Relaxed structures from a DFT study of these cases:
- a 2-atom Ta cluster on bare wurtzite ZnO(10-10)
- a single Ta adatom on bare wurtzite ZnO(10-10)
- a 3-atom Ta cluster on bare wurtzite ZnO(10-10)

They can include metastable forms and reference structures, such as a clean host or a free molecule. Learned potentials proposed many of the starting structures, and made any amorphous part.

A slab (O64Ta3Zn64), relaxed in PBEsol with the first 64 atoms held:
131
Lattice="12.9027 0 0 0 10.3924 0 0 0 27.8" pbc="T T F"
O 1.607 1.972 2
O 4.833 1.972 2
O 8.059 1.972 2
O 11.284 1.972 2
O 1.607 7.168 2
O 4.833 7.168 2
O 8.059 7.168 2
O 11.284 7.168 2
Zn 1.607 0.163 2.344
Zn 4.833 0.163 2.344
Zn 8.059 0.163 2.344
Zn 11.284 0.163 2.344
Zn 1.607 5.359 2.344
Zn 4.833 5.359 2.344
Zn 8.059 5.359 2.344
Zn 11.284 5.359 2.344
Zn 3.22 2.578 2.815
Zn 6.446 2.578 2.815
Zn 9.671 2.578 2.815
Zn 12.897 2.578 2.815
Zn 3.22 7.774 2.815
Zn 6.446 7.774 2.815
Zn 9.671 7.774 2.815
Zn 12.897 7.774 2.815
O 3.22 4.541 2.964
O 6.446 4.541 2.964
O 9.671 4.541 2.964
O 12.897 4.541 2.964
O 3.22 9.737 2.964
O 6.446 9.737 2.964
O 9.671 9.737 2.964
O 12.897 9.737 2.964
O 3.22 1.941 4.765
O 6.446 1.941 4.765
O 9.671 1.941 4.765
O 12.897 1.941 4.765
O 3.22 7.137 4.765
O 6.446 7.137 4.765
O 9.671 7.137 4.765
O 12.897 7.137 4.765
Zn 3.22 5.179 4.878
Zn 6.446 5.179 4.878
Zn 9.671 5.179 4.878
Zn 12.897 5.179 4.878
Zn 3.22 10.376 4.878
Zn 6.446 10.376 4.878
Zn 9.671 10.376 4.878
Zn 12.897 10.376 4.878
Zn 1.607 2.556 5.675
Zn 4.833 2.556 5.675
Zn 8.059 2.556 5.675
Zn 11.284 2.556 5.675
Zn 1.607 7.752 5.675
Zn 4.833 7.752 5.675
Zn 8.059 7.752 5.675
Zn 11.284 7.752 5.675
O 1.607 4.53 5.758
O 4.833 4.53 5.758
O 8.059 4.53 5.758
O 11.284 4.53 5.758
O 1.607 9.726 5.758
O 4.833 9.726 5.758
O 8.059 9.726 5.758
O 11.284 9.726 5.758
O 1.619 1.916 7.565
O 4.87 1.907 7.551
O 8.086 1.893 7.583
O 11.314 1.871 7.589
Zn 1.617 5.217 7.607
Zn 4.829 5.234 7.567
Zn 8.031 5.212 7.603
Zn 11.323 5.234 7.572
O 1.593 7.194 7.619
O 4.814 7.202 7.609
O 8.044 7.17 7.595
O 11.302 7.189 7.591
Zn 1.592 10.336 7.66
Zn 4.822 10.322 7.659
Zn 8.059 10.3 7.65
Zn 11.249 10.279 7.653
Zn 9.709 2.673 8.177
Zn 3.247 2.569 8.379
Zn 6.466 2.563 8.426
O 9.68 4.556 8.438
Zn 0.018 2.564 8.472
O 0.001 4.528 8.456
O 3.238 4.542 8.482
O 6.435 4.558 8.514
Zn 3.185 7.83 8.55
Zn 6.448 7.834 8.484
Zn 9.678 7.635 8.565
Zn 12.898 7.785 8.591
O 9.646 9.648 8.639
O 3.192 9.809 8.685
O 6.461 9.795 8.666
O 12.862 9.782 8.687
Zn 12.608 5.043 10.335
O 6.497 2.042 10.372
O 0.139 2.094 10.412
O 3.429 2.082 10.351
Zn 9.845 4.819 10.432
Zn 3.474 5.141 10.358
Zn 6.046 5.245 10.357
O 9.672 6.777 10.408
O 12.734 6.997 10.408
O 3.326 7.114 10.433
O 6.356 7.129 10.396
Zn 12.708 0.085 10.505
Zn 3.636 0.103 10.595
Zn 6.266 0.078 10.626
Zn 9.503 9.81 10.565
Zn 4.951 3.155 10.818
Zn 7.859 3.365 10.92
Zn 4.821 8.341 10.851
O 10.658 1.051 11.02
Zn 1.778 2.878 10.953
O 1.639 4.794 11.129
Zn 11.222 8.027 11.147
Zn 11.418 3.088 11.191
Zn 8.084 7.446 11.21
Zn 1.585 6.823 11.334
O 2.437 0.286 12.167
O 6.602 0.275 12.657
O 1.303 7.929 12.833
Ta 1.024 9.714 12.76
Ta 8.129 9.749 12.837
Ta 11.083 0.811 12.884
O 7.796 7.979 13.048
O 11.333 2.562 13.149
O 9.512 0.305 13.812
O 12.598 0.083 13.855

A slab (O64Ta3Zn64), relaxed in rev-vdW-DF2 with the first 64 atoms held:
131
Lattice="12.9027 0 0 0 10.3924 0 0 0 27.8" pbc="T T F"
O 1.607 1.972 2
O 4.833 1.972 2
O 8.059 1.972 2
O 11.284 1.972 2
O 1.607 7.168 2
O 4.833 7.168 2
O 8.059 7.168 2
O 11.284 7.168 2
Zn 1.607 0.163 2.344
Zn 4.833 0.163 2.344
Zn 8.059 0.163 2.344
Zn 11.284 0.163 2.344
Zn 1.607 5.359 2.344
Zn 4.833 5.359 2.344
Zn 8.059 5.359 2.344
Zn 11.284 5.359 2.344
Zn 3.22 2.578 2.815
Zn 6.446 2.578 2.815
Zn 9.671 2.578 2.815
Zn 12.897 2.578 2.815
Zn 3.22 7.774 2.815
Zn 6.446 7.774 2.815
Zn 9.671 7.774 2.815
Zn 12.897 7.774 2.815
O 3.22 4.541 2.964
O 6.446 4.541 2.964
O 9.671 4.541 2.964
O 12.897 4.541 2.964
O 3.22 9.737 2.964
O 6.446 9.737 2.964
O 9.671 9.737 2.964
O 12.897 9.737 2.964
O 3.22 1.941 4.765
O 6.446 1.941 4.765
O 9.671 1.941 4.765
O 12.897 1.941 4.765
O 3.22 7.137 4.765
O 6.446 7.137 4.765
O 9.671 7.137 4.765
O 12.897 7.137 4.765
Zn 3.22 5.179 4.878
Zn 6.446 5.179 4.878
Zn 9.671 5.179 4.878
Zn 12.897 5.179 4.878
Zn 3.22 10.376 4.878
Zn 6.446 10.376 4.878
Zn 9.671 10.376 4.878
Zn 12.897 10.376 4.878
Zn 1.607 2.556 5.675
Zn 4.833 2.556 5.675
Zn 8.059 2.556 5.675
Zn 11.284 2.556 5.675
Zn 1.607 7.752 5.675
Zn 4.833 7.752 5.675
Zn 8.059 7.752 5.675
Zn 11.284 7.752 5.675
O 1.607 4.53 5.758
O 4.833 4.53 5.758
O 8.059 4.53 5.758
O 11.284 4.53 5.758
O 1.607 9.726 5.758
O 4.833 9.726 5.758
O 8.059 9.726 5.758
O 11.284 9.726 5.758
O 1.598 1.929 7.586
O 4.858 1.927 7.586
O 8.072 1.897 7.603
O 11.336 1.88 7.62
Zn 1.612 5.188 7.635
Zn 4.817 5.201 7.602
Zn 8.033 5.197 7.64
Zn 11.319 5.217 7.611
O 1.582 7.177 7.632
O 4.818 7.184 7.617
O 8.044 7.171 7.618
O 11.302 7.193 7.632
Zn 4.838 10.334 7.647
Zn 1.592 10.342 7.653
Zn 8.067 10.293 7.667
Zn 11.26 10.277 7.694
Zn 9.711 2.644 8.23
Zn 3.213 2.553 8.475
Zn 6.461 2.57 8.495
O 9.679 4.536 8.526
Zn 0.03 2.581 8.581
O 3.226 4.533 8.556
O 6.428 4.572 8.593
O 12.899 4.564 8.562
Zn 9.668 7.661 8.609
Zn 3.187 7.783 8.577
Zn 6.438 7.791 8.552
O 3.203 9.778 8.649
Zn 0.005 7.748 8.662
O 9.64 9.688 8.728
O 6.456 9.778 8.705
O 12.892 9.76 8.718
O 3.395 2.003 10.418
Zn 0.101 0.065 10.536
Zn 3.745 0.083 10.502
O 6.541 2.042 10.454
O 0.121 2.096 10.509
Zn 9.902 4.856 10.531
Zn 12.744 5.05 10.496
Zn 3.371 5.061 10.484
Zn 5.969 5.216 10.46
O 9.662 6.816 10.476
O 3.308 7.056 10.468
O 6.312 7.123 10.489
Zn 6.49 0.06 10.634
O 12.797 7.053 10.577
Zn 9.454 9.874 10.687
Zn 4.922 3.077 10.958
Zn 4.754 8.326 10.993
Zn 7.884 3.412 11.1
Zn 11.206 8.106 11.202
O 10.415 1.228 11.253
Zn 11.445 3.119 11.316
Zn 8.05 7.333 11.347
O 1.638 4.706 11.367
Zn 1.774 2.716 11.46
Zn 1.633 7.068 11.49
O 6.344 0.166 12.806
O 2.094 1.194 12.766
O 1.913 8.446 12.813
Ta 7.939 9.76 12.979
Ta 1.097 10.08 12.961
Ta 10.825 0.94 13.081
O 7.764 7.952 13.161
O 11.287 2.638 13.408
O 12.296 10.284 13.775
O 9.229 0.434 13.985
